Relaxed structures: amorphous SiO2/HfO2 with an oxide layer of 75% Al and 25% Be

Each slab has the added oxide between SiO2 below and HfO2 above. Learned potentials melted, quenched and relaxed it. DFT then relaxed only its middle, for up to 12 steps.

A slab (Al6Be2Hf24O107Si24), relaxed in r2SCAN:
163
Lattice="10.5 0 0 0 10.5 0 0 0 28" pbc="T T F"
O 7.79 6.24 5.094
O 4.939 6.402 5.145
O 10.41 6.859 5.084
O 6.233 4.165 5.319
O 9.533 4.225 5.424
O 2.525 7.428 5.469
O 0.733 9.463 5.455
O 2.498 0.951 5.634
Si 6.339 5.727 5.649
O 10.414 1.648 5.74
O 7.831 2.153 5.716
Si 9.263 5.832 5.676
Si 0.988 7.881 5.804
O 5.089 1.95 5.878
Si 1.001 0.464 6.082
Si 9.294 2.764 6.15
Si 6.422 2.822 6.186
Si 3.802 6.824 6.261
Si 3.625 1.691 6.545
O 2.949 3.075 7.032
O 4.55 7.909 7.226
O 3.467 5.588 7.294
O 6.349 5.993 7.256
O 9.305 6.053 7.301
O 0.857 7.606 7.407
O 1.061 4.887 7.643
O 0.977 0.293 7.687
O 7.126 8.416 7.73
O 3.947 0.714 7.779
O 9.174 3.035 7.773
O 6.599 3.22 7.773
Si 2.572 4.368 7.906
Si 0.24 6.236 8.036
Si 5.906 7.375 7.961
O 9.079 9.995 8.419
O 6.504 0.295 8.524
Si 7.565 9.588 8.749
Si 7.905 3.385 8.75
Si 0.044 10.427 8.94
Si 5.004 0.763 8.991
O 3.011 4.102 9.439
O 7.961 4.799 9.497
O 4.921 2.25 9.59
O 0.286 6.31 9.642
O 5.687 7.245 9.565
O 0.679 9.198 9.791
O 10.448 1.182 9.937
O 7.792 2.311 9.979
O 4.421 10.267 10.124
Si 4.274 3.541 10.309
O 7.446 9.03 10.293
O 5.382 4.608 10.683
Al 7.042 5.076 10.936
Si 6.426 7.891 10.877
Si 0.496 6.088 11.21
Si 1.088 9.056 11.341
O 2.674 8.765 11.441
Si 4.073 9.552 11.507
Si 0.003 1.343 11.557
Si 7.642 2.227 11.585
O 3.62 2.946 11.725
O 1.85 5.352 11.711
O 7.193 6.697 11.662
O 5.299 8.561 11.847
O 0.918 2.56 11.925
O 0.426 7.654 11.919
O 6.261 1.543 12.014
O 9.734 5.525 12.005
O 8.98 1.498 12.135
O 0.608 10.394 12.115
Be 2.073 3.47 12.168
O 7.576 3.815 12.189
O 3.795 0.188 12.69
Al 4.675 1.805 12.672
Be 2.375 5.486 13.183
Hf 9.479 6.83 13.543
O 2.219 4.01 13.684
Al 7.525 4.218 13.949
O 3.091 6.612 13.929
O 9.152 8.606 14.246
O 4.856 2.111 14.343
O 5.951 4.847 14.315
Al 2.754 10.455 14.257
O 1.557 9.149 14.414
O 2.149 1.522 14.63
O 8.645 5.409 14.641
O 5.761 7.838 14.68
O 7.84 2.705 14.798
O 0.538 6.499 14.829
Si 1.897 3.054 14.981
Hf 4.784 6.208 15.039
Al 2.023 7.574 15.23
O 3.933 9.698 15.283
O 0.338 3.371 15.497
Si 5.394 9.153 15.53
O 6.52 10.342 15.453
Hf 10.263 9.461 15.626
O 10.071 0.832 15.697
Hf 6.173 1.934 15.709
Al 9.192 2.317 16.029
O 2.841 3.706 16.138
Hf 10.289 5.222 16.348
O 3.172 6.777 16.378
O 1.162 8.34 16.767
O 5.852 3.476 16.967
O 8.909 3.863 16.998
O 7.936 1.455 17.062
O 5.344 5.898 17.103
O 5.643 8.712 17.104
O 8.811 9.108 17.141
O 8.949 6.315 17.383
Hf 7.148 10.223 17.5
Hf 3.185 5.002 17.599
O 5.448 0.967 17.66
Hf 7.229 4.957 17.663
O 1.227 5.586 17.766
Hf 1.916 7.752 18.602
Hf 5.169 7.489 18.712
Hf 8.736 7.795 18.722
Hf 5.361 2.584 18.755
O 7.006 6.528 18.944
O 3.715 3.629 19.017
O 3.507 6.382 19.043
O 3.534 8.861 19.085
O 6.953 3.755 19.208
O 0.091 8.462 19.215
O 7.125 9.09 19.201
O 1.822 2.432 20.839
O 5.32 2.431 20.839
O 8.82 2.431 20.84
O 1.819 7.681 20.84
O 5.321 7.682 20.842
O 8.82 7.682 20.842
O 1.824 4.957 21.032
O 5.32 4.956 21.035
O 8.821 4.955 21.038
O 1.822 10.207 21.035
O 5.323 10.206 21.035
O 8.82 10.206 21.039
Hf 0.072 3.843 21.323
Hf 3.572 3.842 21.324
Hf 7.07 3.843 21.324
Hf 0.071 9.092 21.326
Hf 3.571 9.094 21.324
Hf 7.071 9.092 21.328
Hf 1.823 1.179 22.422
Hf 5.322 1.177 22.422
Hf 8.821 1.178 22.424
Hf 1.823 6.427 22.422
Hf 5.321 6.427 22.424
Hf 8.822 6.427 22.425
O 0.072 0.03 22.849
O 3.573 0.03 22.849
O 0.072 2.469 22.793
O 3.571 2.471 22.795
O 7.067 2.47 22.794
O 0.074 5.277 22.848
O 7.07 5.281 22.849
O 0.071 7.717 22.797
O 3.567 7.721 22.794
O 7.071 7.72 22.8
O 7.07 0.03 22.853
O 3.572 5.28 22.851

A slab (Al6Be2Hf24O107Si24), relaxed in r2SCAN:
163
Lattice="10.5 0 0 0 10.5 0 0 0 28" pbc="T T F"
O 8.519 3.264 5.224
O 7.074 5.351 5.153
O 4.987 6.878 5.313
O 9.658 9.838 5.345
O 0.181 1.954 5.492
O 0.359 4.674 5.505
O 10.15 7.222 5.516
O 5.812 2.971 5.591
O 3.707 4.437 5.628
O 2.232 6.563 5.583
O 7.643 7.976 5.594
Si 7.146 3.866 5.822
Si 6.57 6.749 5.803
Si 9.993 3.36 5.916
Si 3.713 6.039 5.976
Si 9.18 8.419 6.02
Si 0.029 0.477 6.144
Si 0.732 6.16 6.084
O 3.584 1.677 6.236
Si 4.358 3.107 6.325
O 1.559 10.446 6.352
Si 2.772 0.63 7.195
O 7.267 3.893 7.446
O 6.54 6.491 7.392
O 9.819 3.483 7.527
O 9.779 0.637 7.589
O 3.912 6.239 7.58
O 9.44 8.628 7.639
O 0.684 6.24 7.714
O 3.672 9.899 7.796
O 4.418 3.445 7.895
O 2.139 1.494 8.423
Si 8.556 4.02 8.401
Si 5.299 6.483 8.404
O 8.817 5.601 8.724
Si 9.726 9.904 8.665
O 5.227 7.993 9.016
Si 10.341 5.948 9.118
Si 4.255 9.279 9.174
Si 4.489 3.996 9.4
O 5.539 5.261 9.45
O 0.717 10.025 9.41
Si 1.478 0.921 9.784
O 8.616 3.234 9.826
O 4.998 0.065 9.86
O 0.378 4.591 9.889
O 8.697 9.948 9.869
O 3.193 4.652 10.122
O 3.058 8.813 10.15
O 0.387 1.963 10.266
O 4.882 2.689 10.27
O 10.072 7.008 10.321
Si 10.098 3.308 10.53
Si 4.355 1.249 10.749
O 2.745 1.028 10.836
Si 8.604 9.93 11.52
O 7.001 10.098 11.647
Si 3.243 5.227 11.657
Si 9.161 6.881 11.737
Si 3.171 8.451 11.734
O 7.708 6.107 11.822
O 3.238 6.827 11.782
O 8.989 8.45 12.098
O 9.369 0.618 12.238
O 10.035 3.449 12.164
O 4.654 8.973 12.24
O 4.993 1.143 12.289
O 4.659 4.643 12.334
O 1.932 4.624 12.354
O 2.064 9.176 12.61
Si 5.747 10.153 12.597
Al 6.279 5.575 12.743
O 10.162 6.047 12.749
Si 0.419 4.639 12.982
Be 9.609 1.708 13.275
O 5.666 6.839 13.796
Hf 4.57 2.906 13.91
O 2.965 1.64 14.098
O 6.083 9.892 14.113
O 6.511 4.477 14.157
O 0.412 1.373 14.387
O 8.577 2.162 14.44
O 0.579 4.059 14.44
Hf 1.857 10.106 14.398
Al 5.216 8.424 14.539
Al 1.672 2.708 14.846
O 3.284 3.961 14.898
O 3.598 9.03 15.02
O 0.444 9.011 15.061
Be 9.635 1.425 15.377
O 5.641 2.414 15.448
Al 6.297 6.065 15.393
Hf 7.637 3.423 15.74
O 6.086 7.778 15.951
O 7.809 5.501 16.227
O 1.928 0.105 16.537
O 5.091 5.315 16.547
O 9.398 0.49 16.574
O 1.661 2.737 16.658
O 9.369 3.206 16.739
O 8.632 8.297 16.839
Hf 3.413 4.185 16.922
O 5.369 10.468 16.876
O 1.595 5.128 16.976
Hf 0.003 9.159 16.998
Al 5.49 1.688 17.132
Hf 3.583 9.368 17.131
O 1.99 8.095 17.305
Hf 6.86 9.073 17.43
O 7.122 2.322 17.451
Al 0.341 3.818 17.487
O 4.009 2.464 17.728
O 4.724 8.095 18.083
Hf 8.642 6.46 18.159
Hf 1.812 1.248 18.273
Hf 8.902 1.489 18.292
Hf 5.448 6.285 18.408
Hf 1.539 6.536 18.394
O 10.348 7.609 18.418
O 0.219 2.503 18.72
O 10.356 5.143 18.687
O 3.546 5.371 18.706
O 7.074 7.595 18.719
O 0.186 10.449 18.696
O 7.51 10.465 18.699
O 7.107 5.133 18.798
O 3.283 10.435 18.791
O 1.825 1.141 20.435
O 5.33 1.138 20.435
O 8.827 1.141 20.438
O 1.824 6.392 20.437
O 5.329 6.389 20.432
O 8.83 6.389 20.432
O 1.828 3.863 20.631
O 5.328 3.861 20.625
O 8.829 3.861 20.634
O 1.827 9.114 20.634
O 5.329 9.11 20.628
O 8.827 9.113 20.629
Hf 0.078 4.978 20.92
Hf 3.578 4.977 20.916
Hf 7.078 4.976 20.915
Hf 0.076 10.228 20.921
Hf 3.578 10.226 20.917
Hf 7.078 10.228 20.919
Hf 1.828 2.39 22.021
Hf 5.327 2.39 22.018
Hf 8.827 2.39 22.024
Hf 1.826 7.64 22.022
Hf 5.328 7.639 22.018
Hf 8.827 7.639 22.018
O 0.077 1.095 22.395
O 3.577 1.094 22.39
O 7.078 1.095 22.394
O 0.078 3.538 22.448
O 3.579 3.536 22.443
O 7.074 3.538 22.445
O 0.075 6.345 22.395
O 3.579 6.343 22.39
O 7.079 6.345 22.388
O 0.075 8.788 22.446
O 3.578 8.785 22.444
O 7.076 8.787 22.445

A slab (Al6Be2Hf24O107Si24), relaxed in r2SCAN:
163
Lattice="10.5 0 0 0 10.5 0 0 0 28" pbc="T T F"
O 1.726 0.815 5.196
O 8.563 4.352 5.249
O 8.873 7.211 5.329
O 9.904 9.843 5.317
O 4.494 1.259 5.394
O 7.326 1.817 5.52
O 9.898 2.016 5.554
O 2.766 3.223 5.577
O 5.592 3.574 5.801
Si 0.227 0.651 5.858
Si 2.967 1.622 5.888
Si 8.563 2.838 5.935
Si 8.208 5.837 5.905
O 6.58 5.995 5.858
Si 5.797 2.002 6.062
O 1.761 5.754 6.082
Si 9.53 8.482 6.144
Si 2.728 4.519 6.53
Si 5.654 4.928 6.666
O 0.451 7.987 6.698
O 4.114 5.325 6.792
Si 1.43 6.865 7.233
O 8.553 8.902 7.358
O 0.432 0.506 7.473
O 2.876 1.287 7.482
O 8.455 3.114 7.549
O 8.64 5.703 7.476
O 5.712 1.647 7.633
O 2.188 3.916 7.946
O 2.737 7.598 7.863
O 6.353 4.644 8.113
Si 7.969 4.474 8.323
Si 1.719 0.686 8.457
O 0.811 6.047 8.485
O 6.681 10.021 8.776
Si 8.082 9.222 8.855
Si 5.788 0.874 9.056
Si 2.899 8.344 9.232
O 2.131 9.775 9.156
Si 2.271 3.295 9.429
O 1.494 1.873 9.509
O 7.977 7.868 9.725
O 8.98 10.254 9.723
O 4.443 0.356 9.788
O 8.499 4.518 9.828
Be 0.87 6.566 9.897
O 4.365 8.062 9.904
O 6.179 2.184 10.069
O 3.729 3.143 10.163
O 1.414 4.192 10.486
O 2.186 7.479 10.503
O 10.221 6.849 10.778
Si 4.987 2.678 11.076
Si 8.839 7.543 11.077
Si 8.873 10.409 11.346
Al 3.867 0.048 11.425
Si 8.578 4.878 11.39
Si 3.7 7.632 11.392
O 10.167 0.821 11.576
O 2.318 0.633 11.832
O 8.034 6.344 11.843
O 7.611 0.609 12.031
Si 0.98 3.977 12.014
O 8.966 8.899 11.951
O 4.91 1.358 12.138
O 7.483 3.926 12.087
O 9.975 4.484 12.11
O 3.992 6.341 12.235
O 3.876 8.998 12.2
O 5.073 3.777 12.33
Si 0.938 0.868 12.524
O 0.969 2.522 12.891
O 2.139 4.58 12.967
Al 6.41 1.133 13.114
Al 3.919 4.918 13.259
Si 6.708 4.147 13.473
O 0.61 10.495 13.841
O 6.811 2.605 14.142
O 5.648 5.243 14.085
O 5.892 8.108 14.396
O 5.96 0.25 14.467
O 8.049 4.598 14.552
Hf 1.556 3.435 14.804
O 0.223 4.794 14.935
O 3.404 4.264 15.015
O 8.945 7.399 15.048
O 9.719 2.094 15.235
Al 9.307 5.722 15.195
Al 5.586 6.628 15.169
Si 5.607 9.43 15.223
Al 8.224 2.959 15.286
Hf 0.213 0.447 15.69
O 2.049 1.462 15.656
O 3.941 6.678 15.801
O 4.061 9.541 15.801
O 6.612 6.583 16.617
O 6.648 9.366 16.568
O 9.538 9.62 16.697
O 1.763 3.602 16.845
Hf 8.367 7.941 16.794
O 1.674 9.705 16.904
O 7.807 3.253 16.974
Hf 3.225 5.051 17.003
O 9.134 5.838 17.043
O 1.667 6.492 16.952
Hf 3.292 0.678 17.088
Hf 3.082 8.082 17.123
O 5.142 1.399 17.475
O 4.979 4.329 17.842
Be 8.604 4.51 17.836
O 10.483 1.11 17.955
O 4.143 9.559 18.247
Hf 6.339 2.834 18.3
O 4.093 6.731 18.26
Hf 6.055 9.976 18.427
Hf 0.879 2.814 18.459
Hf 0.412 6.139 18.459
Hf 5.953 6.216 18.459
O 9.745 7.87 18.482
Hf 0.342 9.572 18.459
O 9.973 4.246 18.603
O 2.418 1.319 18.814
O 6.988 8.104 18.835
O 7.351 4.683 18.926
O 1.822 8.147 18.921
O 7.228 1.079 18.956
O 2.071 4.73 18.955
O 0.832 2.867 20.556
O 6.081 2.867 20.562
O 0.83 6.369 20.558
O 6.079 6.37 20.563
O 0.829 9.867 20.557
O 6.078 9.868 20.563
O 3.36 2.868 20.756
O 8.609 2.869 20.76
O 3.358 6.368 20.757
O 8.607 6.371 20.761
O 3.357 9.869 20.757
O 8.606 9.869 20.76
Hf 2.246 1.119 21.041
Hf 7.495 1.119 21.048
Hf 2.247 4.617 21.041
Hf 7.497 4.619 21.047
Hf 2.245 8.118 21.041
Hf 7.493 8.12 21.05
Hf 4.832 2.867 22.147
Hf 10.084 2.868 22.144
Hf 4.83 6.367 22.147
Hf 10.083 6.369 22.144
Hf 4.829 9.868 22.148
Hf 10.082 9.868 22.144
O 0.877 1.119 22.512
O 6.126 1.118 22.52
O 0.878 4.616 22.512
O 6.127 4.618 22.517
O 0.877 8.119 22.515
O 6.125 8.118 22.522
O 3.685 1.119 22.57
O 8.937 1.119 22.573
O 3.686 4.618 22.571
O 8.938 4.621 22.572
O 3.685 8.118 22.569
O 8.938 8.12 22.573

A slab (Al6Be2Hf24O107Si24), relaxed in r2SCAN:
163
Lattice="10.5 0 0 0 10.5 0 0 0 28" pbc="T T F"
O 9.453 1.031 5.182
O 2.692 1.472 5.195
O 0.976 9.902 5.174
O 3.265 4.152 5.417
O 4.354 6.725 5.44
O 9.105 8.671 5.381
O 3.424 9.337 5.367
O 8.498 3.562 5.564
Si 9.963 10.041 5.694
O 0.69 3.065 5.813
Si 2.359 10.477 5.79
Si 2.338 2.895 5.945
O 5.934 4.643 5.852
O 8.193 6.123 5.908
Si 9.647 2.476 5.977
Si 4.397 5.188 6.055
Si 4.208 8.184 6.188
Si 7.524 4.675 6.292
Si 8.807 7.499 6.514
O 5.645 8.907 6.466
O 9.979 10.101 7.316
O 2.252 0.192 7.422
O 10.143 7.243 7.377
O 9.347 2.107 7.54
O 2.799 2.696 7.502
O 3.351 7.867 7.541
O 3.961 5.355 7.624
O 7.769 8.031 7.621
O 7.481 0.161 7.668
Si 6.704 9.219 7.651
O 7.533 4.379 7.879
Si 9.003 0.622 8.098
Si 2.952 1.328 8.366
Si 3.072 6.487 8.376
O 1.5 6.109 8.509
O 4.458 0.77 8.63
Si 10.483 6.583 8.811
O 9.591 5.278 9.144
O 5.993 9.206 9.101
Si 8.132 4.618 9.353
O 9.227 0.733 9.671
O 2.112 1.399 9.706
O 3.691 6.752 9.837
Si 5.061 10.3 9.837
O 10.203 7.602 10.037
O 8.344 3.211 10.135
O 7.09 5.508 10.211
Si 9.223 1.99 10.682
O 4.052 9.332 10.689
O 5.876 0.805 10.845
Si 4.08 7.719 11.065
Si 1.751 1.866 11.185
O 0.19 2.4 11.172
O 5.608 7.366 11.528
Si 9.629 7.884 11.547
Si 6.834 6.278 11.63
O 2.772 2.934 11.76
O 9.366 9.432 11.8
O 8.25 7.054 11.918
O 8.37 1.394 11.974
O 1.735 0.507 12.114
Si 6.687 1.249 12.165
O 2.971 7.43 12.217
O 0.304 7.477 12.579
O 1.44 5.146 12.685
O 6.294 2.655 12.78
O 6.354 5.257 12.783
Si 1.67 6.7 12.932
Al 8.866 10.4 13.123
O 6.884 10.455 13.135
Al 2.444 3.808 13.24
Si 1.419 0.666 13.679
Si 6.775 3.964 13.714
O 8.354 4.139 13.931
O 10.25 0.855 13.962
O 1.647 2.274 14.059
O 3.399 4.582 14.403
Be 0.122 2.413 14.469
O 1.947 7.036 14.535
Al 6.637 9.249 14.501
O 8.475 9.281 14.452
O 2.072 10.01 14.563
Be 9.392 4.78 14.847
O 6.009 3.713 15.101
O 6.841 7.543 15.167
O 9.607 6.324 15.329
Al 8.625 7.754 15.293
Al 2.578 8.513 15.31
O 5.345 10.028 15.312
O 10.344 3.596 15.358
Al 3.15 5.821 15.537
O 3.967 7.519 15.845
O 4.376 5.2 16.847
O 1.876 5.568 16.833
O 9.443 8.556 16.786
O 4.307 1.834 16.942
O 1.63 8.666 16.871
O 9.522 1.454 17.001
O 6.85 1.688 16.966
Hf 5.613 3.47 17.035
O 6.971 5.271 17.036
Hf 5.698 6.885 17.015
Hf 5.528 0.165 17.144
O 1.502 1.507 17.111
Hf 0.164 6.785 17.253
O 6.491 8.764 17.327
Hf 0.135 3.152 17.359
Hf 0.18 10.346 17.408
O 9.863 5.016 17.477
O 3.898 10.265 18.357
Hf 2.962 1.771 18.468
Hf 2.995 5.223 18.532
O 4.069 7.064 18.54
Hf 8.074 1.59 18.562
Hf 8.172 5.103 18.63
Hf 2.798 8.599 18.637
Hf 8.013 8.616 18.62
O 4.052 3.516 18.706
O 9.234 6.976 18.735
O 9.233 10.273 18.796
O 9.247 3.211 18.863
O 6.737 3.422 18.927
O 1.545 3.475 18.881
O 6.678 0.025 19.042
O 1.449 6.932 18.995
O 6.721 6.861 19.004
O 1.384 10.262 19.028
O 2.596 1.661 20.67
O 7.847 1.66 20.672
O 2.596 5.155 20.668
O 7.846 5.157 20.673
O 2.595 8.66 20.666
O 7.844 8.658 20.671
O 0.069 1.664 20.866
O 5.318 1.656 20.86
O 0.067 5.159 20.864
O 5.318 5.153 20.865
O 0.067 8.66 20.866
O 5.317 8.654 20.862
Hf 1.181 6.909 21.15
Hf 1.186 3.411 21.154
Hf 6.436 3.405 21.153
Hf 6.432 6.905 21.154
Hf 1.183 10.411 21.152
Hf 6.434 10.406 21.153
Hf 3.85 1.655 22.253
Hf 9.099 1.66 22.257
Hf 3.847 5.152 22.254
Hf 9.098 5.157 22.257
Hf 3.845 8.654 22.251
Hf 9.095 8.658 22.256
O 2.555 3.409 22.629
O 7.804 3.408 22.63
O 2.551 6.91 22.621
O 7.801 6.911 22.628
O 2.553 10.406 22.625
O 7.802 10.409 22.628
O 4.997 3.401 22.679
O 10.247 3.411 22.683
O 4.992 6.903 22.677
O 10.243 6.907 22.679
O 4.994 10.405 22.675
O 10.244 10.41 22.677

A slab (Al6Be2Hf24O107Si24), relaxed in r2SCAN:
163
Lattice="10.5 0 0 0 10.5 0 0 0 28" pbc="T T F"
O 9.097 1.572 5.094
O 8.231 4.339 5.182
O 7.171 6.848 5.184
O 8.261 9.441 5.239
O 0.413 10.182 5.483
Si 9.341 0.075 5.745
O 3.192 10.084 5.835
Si 8.939 3.014 5.886
O 5.529 4.785 5.854
Si 7.1 5.345 5.864
Si 7.196 8.347 5.872
O 5.653 8.899 5.889
O 5.599 0.946 6.068
O 2.897 3.779 6.307
O 10.487 3.394 6.397
Si 4.717 10.113 6.455
Si 1.708 10.411 6.467
O 1.726 1.472 6.905
O 7.702 2.66 6.909
Si 4.393 4.19 6.913
Si 1.526 3.075 6.971
Si 6.295 1.896 7.206
O 9.164 0.213 7.363
O 7.541 5.536 7.424
O 7.702 8.119 7.401
O 5.116 2.912 7.609
O 1.435 9.415 7.723
O 4.138 5.215 8.146
O 4.487 10.1 8.064
O 6.744 0.899 8.398
Si 7.386 6.855 8.368
O 1.603 3.578 8.504
Si 8.28 0.438 8.683
O 5.848 6.997 8.867
O 9.473 4.319 9.159
Si 5.219 5.56 9.325
Si 1.378 9.506 9.348
O 8.966 1.736 9.397
Si 0.53 4.09 9.629
O 6.547 4.557 9.582
O 8.269 6.503 9.677
Si 4.358 10.222 9.678
O 0.543 0.309 9.823
O 0.661 8.139 9.827
Si 8.15 4.873 9.942
O 8.306 9.784 9.871
O 2.822 9.837 9.973
O 1.158 5.477 10.102
O 4.698 1.263 10.288
Si 10.162 1.485 10.463
O 5.251 9.271 10.583
O 0.453 2.864 10.735
O 4.389 5.568 10.682
Si 0.96 6.901 10.864
O 8.288 4.326 11.46
Si 8.524 9.965 11.488
Si 4.96 1.949 11.722
O 2.24 7.335 11.654
O 9.393 0.838 11.765
O 10.18 6.549 11.825
O 4.075 3.254 11.953
Si 4.446 4.864 12.135
O 6.558 2.409 12.194
O 7.088 10.312 12.222
O 9.174 8.793 12.334
Al 5.464 9.529 12.264
Si 7.264 3.982 12.658
O 5.973 4.9 12.659
O 4.64 0.752 12.852
Be 2.84 6.889 12.93
Be 7.265 1.177 12.982
Si 9.372 7.313 12.986
O 3.513 5.551 13.175
O 5.037 8.363 13.376
O 7.988 6.701 13.555
O 1.928 0.911 14.101
O 8.02 3.977 14.065
O 2.497 7.728 14.207
O 7.724 1.321 14.343
Al 3.65 0.918 14.41
O 10.189 7.216 14.402
O 1.427 5.171 14.739
Al 4.025 8.339 14.752
O 0.053 2.286 15.101
Al 1.265 6.907 15.117
Si 0.829 0.792 15.295
O 3.78 2.523 15.272
Hf 1.792 3.453 15.345
O 4.106 10.041 15.37
Hf 8.43 6.2 15.474
Hf 8.47 2.572 15.569
O 10.458 9.998 15.558
O 9.474 4.611 16.301
O 4.388 7.628 16.283
O 1.669 1.224 16.632
O 6.856 3.247 16.587
O 8.715 7.932 16.576
O 6.87 5.853 16.65
O 8.596 0.873 16.833
O 1.293 7.487 16.751
Al 9.238 9.67 16.791
O 5.848 0.842 16.99
Hf 4.954 2.651 17.018
O 1.692 4.2 17.158
Hf 4.97 9.536 17.295
O 4.673 4.635 17.478
Al 5.212 6.477 17.46
O 6.202 8.049 17.695
Hf 10.267 4.39 18.216
O 3.265 9.682 18.234
Hf 7.196 4.417 18.344
O 3.482 2.47 18.416
Hf 7.397 0.927 18.517
O 8.76 3.089 18.472
O 3.593 6.561 18.543
Hf 2.036 7.936 18.454
O 8.604 9.562 18.499
Hf 2.004 0.963 18.578
O 8.83 5.808 18.637
Hf 7.881 7.642 18.568
Hf 2.926 4.628 18.693
O 6.166 2.668 18.985
O 1.079 5.944 19.031
O 0.918 9.702 18.992
O 0.868 2.683 19.053
O 6.223 6.095 19.082
O 6.026 10.038 19.073
O 2.144 0.923 20.658
O 7.396 0.931 20.665
O 2.147 4.427 20.659
O 7.397 4.421 20.665
O 2.146 7.925 20.663
O 7.396 7.925 20.664
O 4.868 0.926 20.854
O 10.117 0.925 20.853
O 4.869 4.424 20.857
O 10.119 4.426 20.856
O 4.87 7.924 20.858
O 10.117 7.926 20.857
Hf 0.733 2.676 21.14
Hf 5.986 2.675 21.15
Hf 0.734 6.176 21.145
Hf 5.983 6.174 21.147
Hf 0.733 9.675 21.144
Hf 5.983 9.677 21.145
Hf 3.397 0.923 22.243
Hf 8.649 0.925 22.248
Hf 3.397 4.423 22.246
Hf 8.649 4.424 22.249
Hf 3.398 7.924 22.247
Hf 8.648 7.925 22.248
O 2.103 2.676 22.613
O 7.354 2.678 22.627
O 2.103 6.175 22.62
O 7.354 6.176 22.62
O 2.103 9.679 22.618
O 7.353 9.679 22.618
O 4.544 2.673 22.672
O 9.797 2.674 22.669
O 4.544 6.173 22.672
O 9.795 6.175 22.671
O 4.544 9.674 22.669
O 9.795 9.675 22.671

A slab (Al6Be2Hf24O107Si24), relaxed in r2SCAN:
163
Lattice="10.5 0 0 0 10.5 0 0 0 29" pbc="T T F"
O 8.393 4.509 5.469
O 8.244 7.063 5.459
O 7.973 9.884 5.544
O 0.347 5.81 5.68
O 7.394 2.097 5.811
O 5.726 4.216 5.944
O 3.001 4.612 5.973
Si 9.213 5.822 5.995
O 9.852 1.128 6.147
Si 7.237 3.66 6.248
Si 8.248 0.815 6.32
Si 8.273 8.459 6.301
O 0.649 3.451 6.391
Si 1.443 4.853 6.484
O 4.195 2.248 6.58
Si 4.308 3.884 6.667
O 9.821 8.393 6.737
Si 0.405 1.994 7.028
O 1.873 1.411 7.278
O 1.326 9.439 7.547
O 9.158 5.789 7.622
Si 3.43 1.327 7.668
O 7.431 8.527 7.716
O 3.8 10.243 7.772
O 7.784 0.582 7.874
O 7.485 3.846 7.861
O 1.698 5.361 8.014
Si 0.031 8.687 8.14
O 4.382 4.26 8.271
O 3.086 7.684 8.335
O 10.147 2.132 8.423
Si 2.68 9.255 8.395
Si 8.338 4.94 8.719
Si 7.905 9.722 8.754
Si 1.965 6.646 8.953
O 0.535 7.417 9.01
O 3.798 1.893 9.14
O 9.495 9.501 9.084
Si 3.356 3.422 9.428
Si 10.492 2.956 9.735
O 1.638 3.267 9.675
O 9.527 4.26 9.672
O 7.459 5.791 9.782
O 2.407 9.815 9.884
O 7.625 10.33 10.271
O 2.276 6.081 10.414
O 9.825 1.858 10.792
O 3.808 4.02 10.847
Si 8.444 1.004 11.127
O 7.26 2.086 11.346
O 5.676 6.956 11.342
Si 7.015 6.013 11.359
Si 2.884 9.936 11.424
O 4.08 0.543 11.644
Si 2.815 5.085 11.57
O 3.485 8.476 11.757
O 6.537 4.557 11.963
O 1.479 10.311 12.191
O 1.611 4.304 12.341
O 8.163 6.682 12.261
Si 4.49 7.352 12.386
O 9.116 0.264 12.536
Si 6.861 3.1 12.547
O 3.6 5.984 12.63
O 6.458 0.044 12.97
Si 5.003 0.707 13.002
Si 0.29 0.366 13.139
O 5.423 2.414 13.27
O 0.544 1.952 13.388
O 8.127 3.1 13.519
Si 1.349 3.335 13.656
O 5 7.901 13.781
Al 8.586 7.065 13.927
Al 7.888 10.179 13.881
O 4.021 0.189 14.141
O 2.747 3.084 14.362
O 0.249 4.348 14.427
O 2.131 7.711 14.384
O 0.03 9.938 14.401
O 10.279 7.114 14.463
O 7.908 8.565 14.54
Al 8.942 4.096 14.681
Al 1.258 6.152 14.655
Al 4.442 3.139 14.814
O 8.079 5.618 14.799
O 5.056 4.777 15.061
Hf 3.784 8.845 15.072
Al 0.795 8.589 15.287
O 7.823 0.401 15.49
O 2.279 5.447 15.923
Be 3.943 5.692 16.026
O 8.08 3.502 16.136
O 2.114 9.608 16.145
O 4.802 2.176 16.222
Hf 6.722 5.282 16.349
O 3.984 7.286 16.38
O 5.2 9.719 16.359
O 6.572 7.189 16.471
Hf 7.191 9.104 16.605
Hf 8.344 1.702 16.93
O 0.734 7.655 16.912
O 10.258 1.564 16.972
O 4.885 5.213 17.392
O 0.092 4.277 17.454
Hf 4.635 0.773 17.577
O 8.83 8.801 17.628
Hf 1.355 5.921 17.772
O 6.741 0.679 18
O 2.696 1.187 18.006
Hf 1.226 2.507 17.956
O 7.973 5.568 18.14
Hf 1.937 9.136 18.12
Hf 4.747 7.547 18.246
O 2.5 4.198 18.446
O 3.912 9.421 18.556
O 6.554 8.394 18.661
O 8.005 2.667 18.758
O 2.571 7.209 18.761
Hf 9.284 4.215 19.027
Hf 8.352 7.425 19
Be 6.762 1.819 19.103
Hf 4.34 4.316 19.106
O 5.335 2.517 19.3
O 10.419 6.033 19.422
O 0.622 9.825 19.376
O 0.285 2.688 19.616
O 5.059 6.12 19.637
O 7.363 6.874 20.681
O 9.505 8.043 20.729
O 9.12 4.037 21.025
O 3.94 4.371 21.141
Hf 10.365 9.901 21.215
O 3.957 0.992 21.301
O 6.571 0.989 21.25
O 9.277 1.094 21.279
O 6.468 4.436 21.26
O 4.007 7.841 21.265
O 1.185 4.464 21.484
Hf 0.516 6.46 21.467
Hf 5.447 2.718 21.637
Hf 0.115 2.662 21.744
Hf 5.553 6.251 21.667
O 1.257 0.805 21.808
O 1.279 8.409 22.014
Hf 5.354 9.93 21.98
Hf 8.128 7.672 22.338
O 6.153 8.199 22.468
Hf 8.039 4.364 22.662
O 9.432 6.097 22.674
Hf 7.907 1.051 22.815
Hf 2.733 4.467 22.786
O 8.867 9.572 22.777
Hf 2.833 1.187 22.948
Hf 2.973 7.813 22.923
O 6.801 2.803 23.145
O 4.08 2.788 23.177
O 7.002 6.038 23.164
O 4.158 6.079 23.186
O 1.704 6.222 23.228
O 9.276 2.721 23.296
O 1.602 2.797 23.349
O 3.534 9.768 23.372
O 6.291 0.108 23.555
